Relaxed structures from a DFT study of interstitial H near the interface of pseudomorphic Al0.5Ga0.5N on GaN(0001)

They can include metastable forms and reference structures, such as a clean host or a free molecule. Learned potentials proposed many of the starting structures, and made any amorphous part.

A periodic cell (Al40Ga120HN160, net moment 1 μB), relaxed in r2SCAN:
321
Lattice="12.7344 0 0 0 11.0283 0 0 0 25.6158" pbc="T T T"
N 0.003 1.831 0.715
N 3.186 1.827 0.667
N 6.373 1.837 0.719
N 9.552 1.835 0.674
N 1.596 4.59 0.678
N 4.788 4.597 0.713
N 7.963 4.593 0.673
N 11.146 4.595 0.719
N 6.372 7.35 0.673
N 0 7.35 0.672
N 3.193 7.354 0.715
N 9.558 7.35 0.721
N 1.597 10.106 0.719
N 4.779 10.105 0.672
N 7.965 10.108 0.72
N 11.143 10.105 0.674
Ga 1.599 0.917 1.336
Ga 4.777 0.911 1.325
Ga 7.968 0.919 1.342
Ga 11.137 0.911 1.328
Ga 0 3.669 1.322
Ga 3.198 3.662 1.295
Ga 6.381 3.676 1.338
Ga 9.548 3.669 1.328
Ga 1.593 6.439 1.309
Ga 4.788 6.437 1.336
Ga 7.959 6.428 1.329
Ga 11.151 6.434 1.343
Ga 3.194 9.194 1.339
Ga 6.367 9.185 1.329
Ga 9.558 9.19 1.343
Ga 12.731 9.186 1.328
N 1.595 0.916 3.294
N 4.779 0.914 3.287
N 7.963 0.918 3.297
N 11.142 0.913 3.289
N 0.009 3.667 3.287
N 3.217 3.655 3.266
N 6.378 3.676 3.295
N 9.554 3.671 3.291
N 1.602 6.431 3.279
N 4.783 6.435 3.294
N 7.963 6.43 3.289
N 11.154 6.428 3.303
N 0.002 9.185 3.29
N 3.189 9.191 3.296
N 6.369 9.187 3.289
N 9.555 9.186 3.298
Ga 1.636 4.571 3.779
Ga 3.189 1.823 3.916
Ga 6.37 1.836 3.924
Ga 9.552 1.833 3.931
Ga 12.733 1.827 3.921
Ga 4.792 4.599 3.912
Ga 7.966 4.596 3.928
Ga 11.142 4.586 3.922
Ga 9.555 7.348 3.929
Ga 0.007 7.355 3.925
Ga 3.194 7.355 3.92
Ga 6.377 7.354 3.929
Ga 1.595 10.104 3.926
Ga 4.783 10.107 3.927
Ga 7.961 10.107 3.928
Ga 11.143 10.104 3.929
H 0.615 5.157 5.507
N 1.463 4.668 5.838
N 6.359 1.846 5.883
N 9.545 1.837 5.889
N 12.721 1.804 5.885
N 3.159 1.855 5.879
N 4.749 4.608 5.876
N 7.949 4.599 5.886
N 11.149 4.584 5.894
N 0.014 7.344 5.896
N 9.556 7.345 5.888
N 3.208 7.376 5.884
N 6.372 7.357 5.887
N 1.591 10.106 5.886
N 4.778 10.124 5.885
N 7.958 10.11 5.886
N 11.136 10.097 5.886
Ga 1.583 0.905 6.534
Ga 4.776 0.926 6.525
Ga 7.95 0.919 6.526
Ga 11.118 0.894 6.53
Ga 3.233 3.649 6.541
Ga 6.364 3.679 6.524
Ga 9.532 3.674 6.527
Ga 4.788 6.447 6.533
Ga 7.96 6.436 6.528
Ga 11.138 6.433 6.542
Ga 3.195 9.216 6.53
Ga 6.368 9.196 6.527
Ga 9.543 9.183 6.528
Ga 12.727 9.197 6.529
Ga 12.642 3.567 6.605
Ga 1.643 6.561 6.604
N 1.583 0.919 8.487
N 4.764 0.929 8.478
N 7.95 0.922 8.483
N 11.134 0.917 8.485
N 3.159 3.69 8.463
N 6.353 3.681 8.48
N 9.542 3.677 8.482
N 12.721 3.665 8.517
N 1.595 6.447 8.515
N 4.772 6.439 8.486
N 7.956 6.435 8.483
N 11.141 6.432 8.494
N 3.182 9.195 8.487
N 6.362 9.195 8.482
N 9.545 9.189 8.485
N 12.73 9.191 8.484
Ga 3.173 1.838 9.123
Ga 6.359 1.842 9.122
Ga 9.542 1.839 9.123
Ga 12.723 1.817 9.149
Ga 1.578 4.602 9.133
Ga 4.769 4.604 9.125
Ga 7.95 4.599 9.121
Ga 11.121 4.598 9.141
Ga 3.196 7.366 9.148
Ga 6.369 7.359 9.123
Ga 9.543 7.354 9.127
Ga 12.721 7.363 9.139
Ga 1.587 10.107 9.129
Ga 4.775 10.118 9.122
Ga 7.953 10.112 9.123
Ga 11.135 10.108 9.125
N 3.178 1.845 11.073
N 6.358 1.84 11.079
N 9.546 1.841 11.077
N 12.725 1.834 11.095
N 1.586 4.599 11.078
N 4.763 4.596 11.078
N 7.953 4.598 11.075
N 11.132 4.595 11.091
N 3.179 7.355 11.095
N 6.364 7.356 11.076
N 9.543 7.352 11.084
N 12.73 7.356 11.085
N 1.584 10.109 11.085
N 4.772 10.115 11.076
N 7.951 10.11 11.081
N 11.139 10.111 11.079
Ga 1.589 0.92 11.717
Ga 4.768 0.922 11.721
Ga 7.953 0.921 11.71
Ga 11.13 0.916 11.728
Ga 3.175 3.678 11.726
Ga 6.361 3.678 11.709
Ga 9.539 3.675 11.725
Ga 12.728 3.677 11.717
Ga 1.585 6.436 11.728
Ga 4.776 6.436 11.716
Ga 7.951 6.433 11.722
Ga 11.136 6.436 11.718
Ga 3.182 9.198 11.717
Ga 6.36 9.192 11.721
Ga 9.545 9.192 11.712
Ga 12.727 9.193 11.727
N 1.621 0.939 13.667
N 4.74 0.903 13.687
N 7.986 0.939 13.663
N 11.107 0.901 13.692
N 0.028 3.696 13.667
N 3.148 3.659 13.689
N 6.394 3.696 13.662
N 9.515 3.659 13.69
N 1.557 6.416 13.691
N 7.924 6.416 13.688
N 4.805 6.452 13.666
N 11.171 6.453 13.668
N 3.212 9.211 13.668
N 6.332 9.174 13.688
N 9.579 9.21 13.665
N 12.7 9.174 13.692
Al 3.181 1.839 14.271
Ga 6.365 1.84 14.28
Al 9.546 1.839 14.27
Ga 12.732 1.839 14.282
Al 1.588 4.596 14.272
Ga 4.774 4.597 14.282
Al 7.955 4.596 14.269
Ga 11.139 4.596 14.282
Ga 3.183 7.354 14.282
Al 6.365 7.354 14.269
Ga 9.548 7.354 14.282
Al 12.731 7.353 14.271
Ga 1.59 10.111 14.284
Al 4.773 10.112 14.269
Ga 7.957 10.111 14.28
Al 11.138 10.11 14.271
N 3.148 1.82 16.164
N 9.515 1.819 16.164
N 0.028 1.855 16.24
N 6.395 1.856 16.238
N 1.557 4.576 16.165
N 4.803 4.612 16.24
N 7.923 4.576 16.163
N 11.17 4.612 16.24
N 6.332 7.334 16.163
N 12.699 7.333 16.165
N 3.212 7.37 16.24
N 9.578 7.37 16.24
N 1.619 10.127 16.241
N 4.741 10.091 16.164
N 7.987 10.127 16.238
N 11.107 10.09 16.165
Al 1.594 0.922 16.803
Ga 4.766 0.915 16.806
Al 7.961 0.922 16.802
Ga 11.132 0.914 16.806
Al 0.002 3.679 16.803
Ga 3.174 3.672 16.807
Al 6.37 3.679 16.802
Ga 9.54 3.672 16.806
Ga 1.582 6.429 16.807
Al 4.778 6.436 16.802
Ga 7.949 6.429 16.806
Al 11.145 6.436 16.803
Al 3.187 9.193 16.802
Ga 6.358 9.186 16.806
Al 9.553 9.193 16.802
Ga 12.724 9.186 16.807
N 1.626 0.939 18.696
N 7.993 0.939 18.695
N 0.035 3.696 18.696
N 6.402 3.696 18.695
N 4.81 6.453 18.695
N 11.177 6.453 18.696
N 3.218 9.21 18.695
N 9.585 9.21 18.695
N 4.743 0.9 18.765
N 11.11 0.9 18.765
N 3.151 3.657 18.766
N 9.518 3.657 18.765
N 1.559 6.414 18.766
N 7.926 6.414 18.765
N 6.335 9.171 18.765
N 12.702 9.171 18.766
Ga 0.007 1.842 19.333
Al 3.179 1.835 19.332
Ga 6.375 1.842 19.332
Al 9.546 1.835 19.331
Al 1.587 4.592 19.332
Ga 4.783 4.599 19.332
Al 7.954 4.592 19.331
Ga 11.15 4.599 19.333
Al 6.363 7.349 19.331
Al 12.73 7.349 19.332
Ga 3.191 7.356 19.332
Ga 9.558 7.356 19.332
Ga 1.599 10.113 19.332
Al 4.771 10.106 19.331
Ga 7.966 10.113 19.332
Al 11.137 10.106 19.332
N 3.149 1.816 21.224
N 9.516 1.816 21.223
N 1.557 4.573 21.224
N 7.925 4.574 21.223
N 6.334 7.331 21.222
N 12.7 7.33 21.224
N 4.742 10.087 21.222
N 11.108 10.087 21.223
N 0.032 1.855 21.294
N 6.4 1.855 21.292
N 4.808 4.612 21.294
N 11.175 4.612 21.294
N 3.216 7.369 21.294
N 9.583 7.369 21.293
N 1.624 10.126 21.292
N 7.992 10.126 21.293
Al 1.597 0.92 21.859
Ga 4.769 0.912 21.858
Al 7.965 0.92 21.861
Ga 11.134 0.912 21.859
Al 0.005 3.677 21.861
Ga 3.176 3.67 21.859
Al 6.374 3.677 21.859
Ga 9.543 3.669 21.859
Ga 1.584 6.427 21.859
Al 4.782 6.435 21.859
Ga 7.952 6.427 21.859
Al 11.148 6.435 21.86
Al 3.189 9.192 21.859
Ga 6.36 9.184 21.859
Al 9.556 9.191 21.861
Ga 12.726 9.184 21.859
N 1.63 0.937 23.753
N 4.745 0.896 23.816
N 7.998 0.938 23.755
N 11.109 0.896 23.817
N 0.038 3.695 23.757
N 3.153 3.654 23.82
N 6.408 3.695 23.753
N 9.519 3.654 23.818
N 1.56 6.412 23.82
N 7.928 6.411 23.818
N 4.816 6.454 23.753
N 11.181 6.452 23.755
N 3.223 9.211 23.753
N 6.336 9.169 23.817
N 9.589 9.209 23.755
N 12.702 9.169 23.818
Ga 0.006 1.836 24.378
Al 3.184 1.83 24.384
Ga 6.376 1.839 24.382
Al 9.55 1.834 24.391
Al 1.592 4.591 24.389
Ga 4.788 4.598 24.376
Al 7.96 4.592 24.39
Ga 11.148 4.597 24.381
Al 6.369 7.35 24.39
Al 12.732 7.35 24.389
Ga 3.194 7.355 24.378
Ga 9.559 7.354 24.384
Ga 1.599 10.109 24.381
Al 4.777 10.105 24.39
Ga 7.967 10.11 24.384
Al 11.141 10.105 24.391

A periodic cell (Al40Ga120HN160, charge -1), relaxed in r2SCAN:
321
Lattice="12.7344 0 0 0 11.0283 0 0 0 25.6158" pbc="T T T"
N 0 1.816 0.702
N 3.176 1.841 0.686
N 6.367 1.844 0.73
N 9.552 1.841 0.685
N 1.588 4.593 0.66
N 4.771 4.595 0.732
N 7.96 4.593 0.685
N 11.144 4.596 0.706
N 12.731 7.349 0.659
N 3.2 7.362 0.7
N 6.364 7.355 0.678
N 9.534 7.363 0.7
N 1.589 10.1 0.728
N 4.774 10.116 0.681
N 7.958 10.118 0.727
N 11.142 10.098 0.681
Ga 4.765 0.924 1.346
Ga 11.138 0.907 1.343
Ga 0.004 3.661 1.325
Ga 1.598 6.437 1.312
Ga 7.952 6.432 1.34
Ga 11.134 6.443 1.324
Ga 6.36 9.191 1.342
Ga 1.593 0.913 1.355
Ga 7.966 0.93 1.358
Ga 3.16 3.682 1.365
Ga 6.371 3.685 1.361
Ga 9.56 3.682 1.365
Ga 4.779 6.438 1.352
Ga 3.189 9.193 1.352
Ga 9.552 9.193 1.352
Ga 12.727 9.166 1.364
N 0.001 3.587 3.237
N 1.662 6.473 3.227
N 11.069 6.475 3.235
N 1.599 0.893 3.307
N 4.77 0.932 3.303
N 7.961 0.935 3.31
N 11.132 0.891 3.299
N 3.146 3.694 3.318
N 6.367 3.686 3.312
N 9.582 3.694 3.318
N 4.79 6.436 3.303
N 7.941 6.434 3.296
N 12.731 9.142 3.317
N 3.198 9.202 3.304
N 6.364 9.198 3.3
N 9.536 9.203 3.304
Ga 6.364 1.849 3.936
Ga 12.732 1.808 3.919
Ga 3.168 1.856 3.938
Ga 9.565 1.856 3.937
Ga 4.753 4.595 3.934
Ga 7.979 4.596 3.937
Ga 3.198 7.36 3.919
Ga 6.366 7.355 3.938
Ga 9.53 7.361 3.92
Ga 1.58 10.081 3.935
Ga 4.775 10.123 3.937
Ga 7.956 10.123 3.934
Ga 11.151 10.082 3.938
Ga 1.484 4.655 3.97
Ga 11.248 4.654 3.968
Ga -0.001 7.225 3.97
H 0 5.513 4.604
N 3.19 1.833 5.899
N 6.365 1.837 5.898
N 9.541 1.833 5.899
N 12.732 1.841 5.89
N 4.78 4.595 5.897
N 7.95 4.595 5.899
N 3.179 7.351 5.889
N 6.365 7.351 5.898
N 9.55 7.351 5.889
N 1.593 10.117 5.899
N 4.775 10.106 5.897
N 7.955 10.106 5.895
N 11.137 10.118 5.901
N 1.632 4.571 5.954
N 11.099 4.571 5.952
N 12.732 7.401 5.954
Ga 1.591 0.926 6.522
Ga 4.774 0.914 6.525
Ga 7.955 0.914 6.525
Ga 11.139 0.927 6.522
Ga 3.201 3.665 6.542
Ga 6.364 3.678 6.524
Ga 9.529 3.665 6.542
Ga 12.732 3.687 6.526
Ga 1.579 6.427 6.527
Ga 4.768 6.431 6.522
Ga 7.961 6.432 6.523
Ga 11.15 6.427 6.527
Ga 3.177 9.187 6.522
Ga 6.365 9.187 6.524
Ga 9.552 9.187 6.522
Ga 12.732 9.214 6.543
N 1.591 0.922 8.49
N 4.775 0.916 8.488
N 7.954 0.915 8.49
N 11.138 0.922 8.487
N 3.193 3.67 8.506
N 6.364 3.675 8.491
N 9.536 3.67 8.506
N 12.731 3.674 8.498
N 1.591 6.434 8.496
N 4.772 6.432 8.489
N 7.956 6.432 8.486
N 11.137 6.434 8.498
N 3.181 9.19 8.489
N 6.365 9.188 8.486
N 9.547 9.19 8.489
N 12.732 9.204 8.506
Ga 3.185 1.835 9.12
Ga 6.363 1.836 9.117
Ga 9.547 1.835 9.12
Ga 12.731 1.838 9.117
Ga 1.593 4.593 9.111
Ga 4.775 4.594 9.123
Ga 7.954 4.596 9.121
Ga 11.136 4.592 9.113
Ga 3.179 7.351 9.117
Ga 6.365 7.351 9.112
Ga 9.547 7.351 9.117
Ga 12.733 7.357 9.11
Ga 1.591 10.113 9.121
Ga 4.774 10.107 9.113
Ga 7.955 10.106 9.116
Ga 11.138 10.114 9.119
N 3.184 1.836 11.08
N 6.362 1.836 11.081
N 9.549 1.836 11.08
N 12.729 1.834 11.083
N 1.592 4.595 11.076
N 4.772 4.594 11.086
N 7.956 4.597 11.08
N 11.136 4.593 11.081
N -0.001 7.354 11.075
N 3.18 7.351 11.082
N 6.366 7.353 11.074
N 9.544 7.351 11.082
N 1.589 10.109 11.085
N 4.775 10.109 11.074
N 7.953 10.107 11.08
N 11.139 10.111 11.079
Ga 1.59 0.919 11.706
Ga 4.771 0.916 11.714
Ga 7.956 0.918 11.704
Ga 11.138 0.918 11.716
Ga 3.179 3.674 11.712
Ga 6.365 3.676 11.706
Ga 9.546 3.675 11.712
Ga 12.733 3.677 11.7
Ga 1.586 6.431 11.71
Ga 4.774 6.434 11.704
Ga 7.953 6.433 11.715
Ga 11.141 6.433 11.7
Ga 3.183 9.19 11.704
Ga 6.362 9.188 11.713
Ga 9.548 9.19 11.704
Ga 12.729 9.189 11.711
N 1.62 0.937 13.661
N 4.742 0.9 13.684
N 7.987 0.936 13.66
N 11.108 0.901 13.685
N 0.029 3.694 13.658
N 3.15 3.657 13.683
N 6.396 3.693 13.662
N 9.516 3.657 13.683
N 1.558 6.415 13.682
N 7.924 6.415 13.684
N 4.804 6.451 13.66
N 11.171 6.451 13.658
N 3.213 9.208 13.66
N 6.333 9.171 13.683
N 9.579 9.208 13.66
N 12.7 9.172 13.682
Al 3.181 1.838 14.261
Ga 6.365 1.838 14.274
Al 9.548 1.838 14.261
Ga 12.733 1.839 14.273
Al 1.589 4.595 14.259
Ga 4.773 4.595 14.273
Al 7.956 4.595 14.261
Ga 11.141 4.596 14.271
Ga 3.182 7.352 14.273
Al 6.364 7.352 14.262
Ga 9.549 7.352 14.273
Al 12.732 7.352 14.259
Ga 1.59 10.109 14.273
Al 4.773 10.108 14.262
Ga 7.957 10.109 14.274
Al 11.14 10.109 14.261
N 3.148 1.818 16.157
N 9.514 1.818 16.157
N 0.027 1.855 16.233
N 6.394 1.855 16.233
N 1.556 4.575 16.156
N 4.802 4.612 16.233
N 7.923 4.576 16.157
N 11.169 4.612 16.232
N 6.331 7.333 16.158
N 12.698 7.332 16.155
N 3.21 7.369 16.232
N 9.577 7.369 16.232
N 1.619 10.126 16.232
N 4.74 10.09 16.157
N 7.985 10.126 16.233
N 11.106 10.089 16.157
Al 1.593 0.921 16.796
Ga 4.765 0.914 16.802
Al 7.96 0.921 16.797
Ga 11.132 0.914 16.8
Al 0.001 3.678 16.796
Ga 3.173 3.671 16.801
Al 6.369 3.678 16.797
Ga 9.54 3.671 16.801
Ga 1.581 6.428 16.8
Al 4.777 6.435 16.797
Ga 7.948 6.428 16.801
Al 11.144 6.435 16.795
Al 3.185 9.192 16.796
Ga 6.356 9.185 16.802
Al 9.552 9.192 16.796
Ga 12.723 9.185 16.8
N 1.625 0.939 18.688
N 7.991 0.939 18.69
N 0.032 3.696 18.688
N 6.399 3.696 18.689
N 4.808 6.453 18.689
N 11.174 6.453 18.688
N 3.217 9.211 18.689
N 9.582 9.211 18.689
N 4.741 0.9 18.76
N 11.107 0.9 18.758
N 3.149 3.657 18.758
N 9.515 3.657 18.758
N 1.557 6.414 18.758
N 7.924 6.414 18.759
N 6.332 9.172 18.76
N 12.699 9.171 18.757
Ga 0.005 1.841 19.331
Al 3.177 1.835 19.33
Ga 6.372 1.843 19.334
Al 9.543 1.835 19.33
Al 1.585 4.592 19.329
Ga 4.781 4.599 19.332
Al 7.951 4.591 19.33
Ga 11.147 4.599 19.33
Al 6.36 7.35 19.33
Al 12.727 7.349 19.328
Ga 3.189 7.357 19.331
Ga 9.555 7.357 19.331
Ga 1.597 10.113 19.33
Al 4.769 10.107 19.331
Ga 7.963 10.114 19.333
Al 11.135 10.106 19.328
N 3.147 1.817 21.218
N 9.512 1.817 21.219
N 1.555 4.573 21.217
N 7.92 4.573 21.219
N 6.329 7.333 21.219
N 12.696 7.332 21.216
N 4.739 10.09 21.22
N 11.104 10.088 21.216
N 0.029 1.853 21.289
N 6.396 1.857 21.293
N 4.805 4.612 21.289
N 11.171 4.612 21.287
N 3.214 7.371 21.288
N 9.578 7.371 21.288
N 1.621 10.127 21.286
N 7.987 10.129 21.291
Al 1.596 0.92 21.864
Ga 4.764 0.915 21.868
Al 7.961 0.923 21.868
Ga 11.129 0.912 21.863
Al 0.002 3.677 21.861
Ga 3.173 3.67 21.863
Al 6.369 3.679 21.869
Ga 9.538 3.67 21.864
Ga 1.581 6.428 21.859
Al 4.779 6.435 21.863
Ga 7.946 6.426 21.863
Al 11.144 6.436 21.86
Al 3.186 9.195 21.863
Ga 6.356 9.185 21.866
Al 9.553 9.195 21.863
Ga 12.723 9.186 21.861
N 0.034 3.693 23.748
N 11.174 6.455 23.747
N 1.631 0.936 23.753
N 4.739 0.902 23.823
N 7.993 0.943 23.76
N 11.102 0.895 23.816
N 3.149 3.655 23.815
N 6.401 3.698 23.76
N 9.512 3.655 23.815
N 1.558 6.414 23.809
N 7.919 6.41 23.814
N 4.814 6.451 23.751
N 3.219 9.216 23.751
N 6.331 9.172 23.82
N 9.584 9.216 23.751
N 12.698 9.172 23.812
Ga 0.004 1.833 24.383
Al 3.177 1.838 24.406
Ga 6.37 1.844 24.399
Al 9.547 1.838 24.406
Al 1.588 4.592 24.392
Ga 4.776 4.597 24.4
Al 7.956 4.592 24.406
Ga 11.145 4.597 24.385
Ga 3.193 7.359 24.38
Al 6.362 7.35 24.4
Ga 9.548 7.358 24.381
Al 12.729 7.351 24.39
Ga 1.593 10.109 24.397
Al 4.77 10.11 24.402
Ga 7.963 10.115 24.396
Al 11.139 10.104 24.403

A periodic cell (Al40Ga120HN160, charge -1), relaxed in r2SCAN:
321
Lattice="12.7344 0 0 0 11.0283 0 0 0 25.6158" pbc="T T T"
N 0.002 1.838 0.714
N 3.183 1.833 0.67
N 6.369 1.839 0.723
N 9.548 1.833 0.67
N 1.593 4.594 0.666
N 4.781 4.6 0.716
N 7.953 4.598 0.671
N 11.142 4.596 0.712
N 3.188 7.356 0.717
N 6.366 7.351 0.68
N 9.55 7.356 0.717
N 12.733 7.357 0.667
N 1.598 10.115 0.718
N 4.774 10.106 0.679
N 7.961 10.108 0.725
N 11.136 10.114 0.672
Ga 4.77 0.914 1.34
Ga 11.139 0.92 1.342
Ga 0.006 3.68 1.34
Ga 3.184 3.671 1.325
Ga 9.54 3.671 1.325
Ga 1.587 6.432 1.329
Ga 7.956 6.432 1.345
Ga 11.148 6.439 1.341
Ga 6.362 9.185 1.343
Ga 12.729 9.197 1.327
Ga 1.596 0.927 1.354
Ga 7.965 0.92 1.352
Ga 6.373 3.68 1.35
Ga 4.779 6.438 1.357
Ga 3.187 9.192 1.357
Ga 9.559 9.192 1.357
N 1.591 0.931 3.303
N 4.775 0.911 3.295
N 7.96 0.913 3.302
N 11.143 0.929 3.296
N 0.002 3.682 3.279
N 3.199 3.667 3.268
N 6.369 3.674 3.299
N 9.532 3.667 3.267
N 1.589 6.434 3.273
N 4.772 6.436 3.307
N 7.962 6.434 3.3
N 11.146 6.436 3.281
N 3.181 9.188 3.307
N 6.365 9.185 3.298
N 9.557 9.188 3.307
N 12.732 9.214 3.27
Ga 3.187 1.84 3.937
Ga 6.366 1.834 3.935
Ga 9.549 1.84 3.937
Ga 1.606 4.59 3.908
Ga 4.775 4.593 3.933
Ga 7.96 4.594 3.937
Ga 11.128 4.589 3.904
Ga 6.368 7.348 3.945
Ga 0.001 7.373 3.909
Ga 1.589 10.119 3.937
Ga 4.774 10.103 3.943
Ga 7.961 10.102 3.939
Ga 11.146 10.12 3.94
Ga -0.001 1.86 3.957
Ga 3.166 7.344 3.958
Ga 9.567 7.344 3.958
N 1.666 4.556 5.821
N 11.068 4.555 5.818
N 0.001 7.443 5.822
N 3.199 1.828 5.89
N 6.367 1.83 5.892
N 9.536 1.828 5.891
N 0 1.886 5.909
N 4.79 4.594 5.888
N 7.944 4.595 5.89
N 3.149 7.334 5.91
N 6.368 7.344 5.899
N 9.586 7.334 5.91
N 1.599 10.138 5.892
N 4.774 10.096 5.897
N 7.96 10.095 5.895
N 11.136 10.138 5.893
Ga 1.582 0.948 6.526
Ga 4.776 0.906 6.525
Ga 7.958 0.906 6.525
Ga 11.152 0.948 6.526
Ga 3.202 3.668 6.511
Ga 6.367 3.674 6.526
Ga 9.533 3.668 6.511
Ga 4.755 6.434 6.525
Ga 7.979 6.434 6.525
Ga 0 9.221 6.511
Ga 3.168 9.174 6.525
Ga 6.367 9.18 6.528
Ga 9.566 9.174 6.525
Ga -0.001 3.804 6.558
Ga 1.485 6.375 6.558
Ga 11.249 6.374 6.558
H 12.733 5.516 7.19
N 1.595 0.911 8.491
N 4.777 0.923 8.485
N 7.957 0.922 8.487
N 11.139 0.912 8.489
N -0.001 3.629 8.544
N 3.182 3.678 8.479
N 6.367 3.677 8.488
N 9.553 3.678 8.479
N 4.782 6.434 8.489
N 7.952 6.434 8.487
N 1.633 6.458 8.541
N 11.101 6.458 8.544
N 0 9.188 8.479
N 3.191 9.196 8.489
N 6.367 9.192 8.488
N 9.542 9.196 8.489
Ga 3.181 1.842 9.111
Ga 6.366 1.841 9.115
Ga 9.556 1.842 9.111
Ga 12.733 1.815 9.133
Ga 1.583 4.602 9.116
Ga 4.77 4.596 9.113
Ga 7.964 4.598 9.111
Ga 11.151 4.601 9.118
Ga 0.001 7.342 9.115
Ga 3.201 7.363 9.133
Ga 6.368 7.351 9.113
Ga 9.53 7.363 9.133
Ga 1.592 10.102 9.113
Ga 4.777 10.115 9.114
Ga 7.957 10.114 9.116
Ga 11.142 10.103 9.11
N 3.186 1.84 11.075
N 6.364 1.839 11.079
N 9.552 1.84 11.075
N 12.732 1.823 11.1
N 1.596 4.595 11.084
N 4.773 4.595 11.08
N 7.961 4.597 11.075
N 11.138 4.593 11.09
N 0.002 7.356 11.084
N 3.192 7.357 11.1
N 6.369 7.355 11.076
N 9.536 7.357 11.1
N 1.591 10.105 11.081
N 4.779 10.114 11.076
N 7.954 10.112 11.081
N 11.142 10.108 11.075
Ga 1.596 0.915 11.706
Ga 4.773 0.921 11.711
Ga 7.96 0.923 11.701
Ga 11.138 0.913 11.716
Ga 0.001 3.673 11.698
Ga 3.181 3.676 11.713
Ga 6.368 3.679 11.7
Ga 9.549 3.676 11.713
Ga 1.593 6.435 11.709
Ga 4.78 6.434 11.708
Ga 7.953 6.432 11.718
Ga 11.14 6.437 11.698
Ga 3.187 9.195 11.707
Ga 6.365 9.19 11.712
Ga 9.549 9.195 11.708
Ga 12.732 9.189 11.713
N 1.626 0.937 13.665
N 4.745 0.902 13.684
N 7.99 0.939 13.66
N 11.109 0.9 13.688
N 0.032 3.694 13.661
N 3.154 3.658 13.686
N 6.399 3.695 13.659
N 9.518 3.658 13.686
N 1.562 6.417 13.685
N 7.926 6.415 13.689
N 4.809 6.451 13.665
N 11.173 6.453 13.661
N 3.216 9.212 13.665
N 6.336 9.173 13.685
N 9.581 9.212 13.665
N 12.703 9.175 13.687
Ga 0.001 1.839 14.27
Al 3.185 1.839 14.262
Ga 6.369 1.84 14.271
Al 9.55 1.839 14.261
Al 1.592 4.596 14.258
Ga 4.777 4.596 14.273
Al 7.959 4.595 14.262
Ga 11.144 4.597 14.269
Al 0 7.353 14.258
Ga 3.185 7.354 14.271
Al 6.368 7.353 14.264
Ga 9.552 7.354 14.271
Ga 1.593 10.111 14.274
Al 4.777 10.111 14.262
Ga 7.959 10.112 14.273
Al 11.143 10.11 14.263
N 3.152 1.82 16.159
N 9.517 1.82 16.159
N 0.03 1.856 16.233
N 6.397 1.857 16.233
N 1.56 4.577 16.157
N 4.806 4.613 16.235
N 7.926 4.576 16.159
N 11.172 4.613 16.233
N 6.335 7.335 16.16
N 12.702 7.334 16.157
N 3.214 7.371 16.234
N 9.58 7.371 16.234
N 1.622 10.127 16.236
N 4.743 10.092 16.159
N 7.988 10.128 16.235
N 11.11 10.091 16.16
Al 1.596 0.922 16.795
Ga 4.768 0.916 16.8
Al 7.963 0.923 16.796
Ga 11.135 0.916 16.799
Al 0.004 3.68 16.793
Ga 3.176 3.673 16.799
Al 6.372 3.679 16.796
Ga 9.543 3.673 16.799
Ga 1.584 6.429 16.797
Al 4.78 6.437 16.795
Ga 7.952 6.429 16.799
Al 11.147 6.437 16.793
Al 3.188 9.194 16.795
Ga 6.36 9.187 16.801
Al 9.555 9.194 16.795
Ga 12.727 9.186 16.799
N 1.627 0.941 18.689
N 7.994 0.94 18.69
N 0.035 3.698 18.688
N 6.403 3.697 18.69
N 4.811 6.454 18.689
N 11.178 6.455 18.688
N 3.22 9.212 18.689
N 9.585 9.212 18.689
N 4.744 0.901 18.76
N 11.11 0.902 18.759
N 3.152 3.658 18.759
N 9.519 3.658 18.759
N 1.56 6.416 18.759
N 7.927 6.415 18.76
N 6.335 9.173 18.76
N 12.703 9.172 18.759
Ga 0.008 1.844 19.327
Al 3.18 1.836 19.328
Ga 6.375 1.843 19.33
Al 9.546 1.836 19.328
Al 1.588 4.594 19.327
Ga 4.783 4.601 19.329
Al 7.955 4.594 19.328
Ga 11.15 4.601 19.328
Ga 3.192 7.358 19.328
Al 6.363 7.351 19.328
Ga 9.559 7.358 19.328
Al 12.73 7.351 19.327
Ga 1.6 10.114 19.328
Al 4.771 10.107 19.329
Ga 7.966 10.114 19.33
Al 11.138 10.107 19.327
N 3.149 1.818 21.218
N 9.514 1.818 21.218
N 1.557 4.575 21.217
N 7.923 4.576 21.218
N 6.332 7.333 21.219
N 12.699 7.333 21.218
N 4.741 10.089 21.219
N 11.107 10.089 21.218
N 0.032 1.857 21.287
N 6.399 1.857 21.29
N 4.808 4.615 21.289
N 11.174 4.614 21.288
N 3.216 7.372 21.288
N 9.582 7.372 21.288
N 1.624 10.128 21.288
N 7.99 10.128 21.29
Al 1.597 0.923 21.859
Ga 4.767 0.914 21.862
Al 7.963 0.922 21.862
Ga 11.134 0.915 21.859
Al 0.005 3.68 21.859
Ga 3.175 3.672 21.86
Al 6.372 3.679 21.861
Ga 9.541 3.672 21.86
Ga 1.584 6.429 21.859
Al 4.781 6.437 21.861
Ga 7.95 6.429 21.86
Al 11.147 6.437 21.86
Al 3.189 9.194 21.861
Ga 6.359 9.186 21.863
Al 9.555 9.194 21.861
Ga 12.726 9.187 21.86
N 1.629 0.941 23.75
N 0.037 3.698 23.749
N 4.742 0.898 23.817
N 7.994 0.939 23.754
N 11.108 0.901 23.812
N 3.151 3.656 23.814
N 6.404 3.697 23.752
N 9.515 3.656 23.814
N 1.559 6.415 23.813
N 7.924 6.415 23.815
N 4.813 6.456 23.752
N 11.178 6.456 23.75
N 3.221 9.213 23.752
N 6.333 9.171 23.819
N 9.586 9.213 23.752
N 12.7 9.174 23.815
Ga 0.006 1.841 24.386
Al 3.181 1.835 24.394
Ga 6.373 1.841 24.391
Al 9.548 1.835 24.394
Al 1.59 4.594 24.392
Ga 4.783 4.601 24.387
Al 7.955 4.596 24.395
Ga 11.148 4.599 24.384
Ga 3.191 7.357 24.388
Al 6.365 7.351 24.401
Ga 9.555 7.357 24.388
Al 12.732 7.353 24.392
Ga 1.599 10.115 24.388
Al 4.773 10.107 24.4
Ga 7.965 10.112 24.393
Al 11.138 10.11 24.395
